Relaxed surfaces of NMo2OsIr2 (P3m1)

Miller indices refer to the conventional cell with roughly a = 2.8 Å, c = 11.6 Å. A slab's termination, or an adsorbate's site, needn't be the most stable one. Unless it was free, the lattice is the bulk crystal's, which may come from another functional.

A (0001) slab (2 Ir, 2 Mo, 1 N and 1 Os atoms), relaxed in r2SCAN with the first 3 atoms held:
6
Lattice="2.7981 0 0 -1.3991 2.4233 0 0 0 23.8093" pbc="T T F"
Ir 1.399 0.808 6.062
Mo 0 1.616 8.144
N 1.399 0.808 9.539
Mo 0 1.616 10.994
Os 1.399 0.808 13.105
Ir 0 1.616 15.224

A (0001) slab with N added as an adsorbate (14 Ir, 14 Mo, 8 N and 7 Os atoms), relaxed in r2SCAN with the first 21 atoms held:
43
Lattice="-1.3991 7.2698 0 -6.9954 2.4233 0 0 0 23.8093" pbc="T T F"
Ir -1.399 0.808 6.062
Ir -5.596 3.231 6.062
Ir -2.798 3.231 6.062
Ir -6.995 5.654 6.062
Ir -4.197 5.654 6.062
Ir -1.399 5.654 6.062
Ir -5.596 8.078 6.062
Mo -2.798 1.616 8.144
Mo -6.995 4.039 8.144
Mo -4.197 4.039 8.144
Mo -1.399 4.039 8.144
Mo -5.596 6.462 8.144
Mo -2.798 6.462 8.144
Mo -6.995 8.885 8.144
N -1.399 0.808 9.539
N -5.596 3.231 9.539
N -2.798 3.231 9.539
N -6.995 5.654 9.539
N -4.197 5.654 9.539
N -1.399 5.654 9.539
N -5.596 8.078 9.539
Mo -2.795 1.616 10.991
Mo -6.993 4.038 10.979
Mo -4.199 4.037 10.979
Mo -1.399 4.039 11.007
Mo -5.598 6.465 10.991
Mo -2.8 6.459 10.991
Mo -6.995 8.888 10.979
Os -5.596 3.231 13.016
Os -1.363 0.803 13.11
Os -2.826 3.237 13.119
Os -6.986 5.627 13.119
Os -4.219 5.626 13.11
Os -1.38 5.676 13.119
Os -5.61 8.111 13.11
Ir -2.718 1.566 15.229
Ir -1.399 4.039 15.237
Ir -2.881 6.418 15.229
Ir -5.593 6.556 15.229
Ir -7.062 4.081 15.315
Ir -4.127 4.076 15.315
Ir -6.999 8.807 15.315
N -5.596 3.231 16.256

A (0001) slab with N added as an adsorbate (14 Ir, 14 Mo, 8 N and 7 Os atoms), relaxed in r2SCAN with the first 21 atoms held:
43
Lattice="-1.3991 7.2698 0 -6.9954 2.4233 0 0 0 23.8093" pbc="T T F"
Ir -1.399 0.808 6.062
Ir -5.596 3.231 6.062
Ir -2.798 3.231 6.062
Ir -6.995 5.654 6.062
Ir -4.197 5.654 6.062
Ir -1.399 5.654 6.062
Ir -5.596 8.078 6.062
Mo -2.798 1.616 8.144
Mo -6.995 4.039 8.144
Mo -4.197 4.039 8.144
Mo -1.399 4.039 8.144
Mo -5.596 6.462 8.144
Mo -2.798 6.462 8.144
Mo -6.995 8.885 8.144
N -1.399 0.808 9.539
N -5.596 3.231 9.539
N -2.798 3.231 9.539
N -6.995 5.654 9.539
N -4.197 5.654 9.539
N -1.399 5.654 9.539
N -5.596 8.078 9.539
Mo -2.792 1.615 10.992
Mo -6.995 4.041 10.984
Mo -4.201 4.034 10.992
Mo -1.401 4.044 10.992
Mo -5.596 6.462 10.992
Mo -2.8 6.461 10.984
Mo -6.994 8.884 10.984
Os -1.377 0.79 13.088
Os -5.623 3.221 13.088
Os -2.798 3.231 13.1
Os -7.003 5.646 13.104
Os -4.186 5.652 13.104
Os -1.395 5.682 13.088
Os -5.6 8.088 13.104
Ir -2.827 1.678 15.227
Ir -4.129 4.032 15.227
Ir -1.439 3.983 15.227
Ir -5.596 6.462 15.212
Ir -6.979 4.236 15.337
Ir -2.977 6.377 15.337
Ir -6.832 8.773 15.337
N 0 0 15.925

A (0001) slab with O added as an adsorbate (14 Ir, 14 Mo, 7 N, 1 O and 7 Os atoms), relaxed in r2SCAN with the first 21 atoms held:
43
Lattice="-1.3991 7.2698 0 -6.9954 2.4233 0 0 0 23.8093" pbc="T T F"
Ir -1.399 0.808 6.062
Ir -5.596 3.231 6.062
Ir -2.798 3.231 6.062
Ir -6.995 5.654 6.062
Ir -4.197 5.654 6.062
Ir -1.399 5.654 6.062
Ir -5.596 8.078 6.062
Mo -2.798 1.616 8.144
Mo -6.995 4.039 8.144
Mo -4.197 4.039 8.144
Mo -1.399 4.039 8.144
Mo -5.596 6.462 8.144
Mo -2.798 6.462 8.144
Mo -6.995 8.885 8.144
N -1.399 0.808 9.539
N -5.596 3.231 9.539
N -2.798 3.231 9.539
N -6.995 5.654 9.539
N -4.197 5.654 9.539
N -1.399 5.654 9.539
N -5.596 8.078 9.539
Mo -2.795 1.616 10.991
Mo -6.994 4.039 10.984
Mo -4.198 4.037 10.984
Mo -1.399 4.039 11.004
Mo -5.599 6.464 10.991
Mo -2.799 6.459 10.991
Mo -6.996 8.887 10.984
Os -5.596 3.231 13.035
Os -1.374 0.813 13.101
Os -2.816 3.255 13.125
Os -7.007 5.626 13.125
Os -4.205 5.63 13.101
Os -1.369 5.658 13.125
Os -5.613 8.097 13.101
Ir -2.72 1.579 15.22
Ir -1.399 4.039 15.246
Ir -2.868 6.413 15.22
Ir -5.604 6.548 15.22
Ir -7.058 4.061 15.299
Ir -4.147 4.083 15.299
Ir -6.982 8.82 15.299
O -5.596 3.231 16.433

A (0001) slab with O added as an adsorbate (14 Ir, 14 Mo, 7 N, 1 O and 7 Os atoms), relaxed in r2SCAN with the first 21 atoms held:
43
Lattice="-1.3991 7.2698 0 -6.9954 2.4233 0 0 0 23.8093" pbc="T T F"
Ir -1.399 0.808 6.062
Ir -5.596 3.231 6.062
Ir -2.798 3.231 6.062
Ir -6.995 5.654 6.062
Ir -4.197 5.654 6.062
Ir -1.399 5.654 6.062
Ir -5.596 8.078 6.062
Mo -2.798 1.616 8.144
Mo -6.995 4.039 8.144
Mo -4.197 4.039 8.144
Mo -1.399 4.039 8.144
Mo -5.596 6.462 8.144
Mo -2.798 6.462 8.144
Mo -6.995 8.885 8.144
N -1.399 0.808 9.539
N -5.596 3.231 9.539
N -2.798 3.231 9.539
N -6.995 5.654 9.539
N -4.197 5.654 9.539
N -1.399 5.654 9.539
N -5.596 8.078 9.539
Mo -2.79 1.614 10.996
Mo -6.996 4.04 10.986
Mo -4.203 4.032 10.996
Mo -1.402 4.047 10.996
Mo -5.596 6.462 10.993
Mo -2.799 6.461 10.986
Mo -6.994 8.885 10.986
Os -1.374 0.787 13.099
Os -5.627 3.22 13.099
Os -2.798 3.231 13.107
Os -7.005 5.637 13.103
Os -4.177 5.655 13.103
Os -1.394 5.686 13.099
Os -5.607 8.095 13.103
Ir -2.824 1.67 15.229
Ir -4.137 4.034 15.229
Ir -1.433 3.989 15.229
Ir -5.596 6.462 15.212
Ir -6.979 4.261 15.331
Ir -2.999 6.365 15.331
Ir -6.811 8.76 15.331
O 0 0 16.095
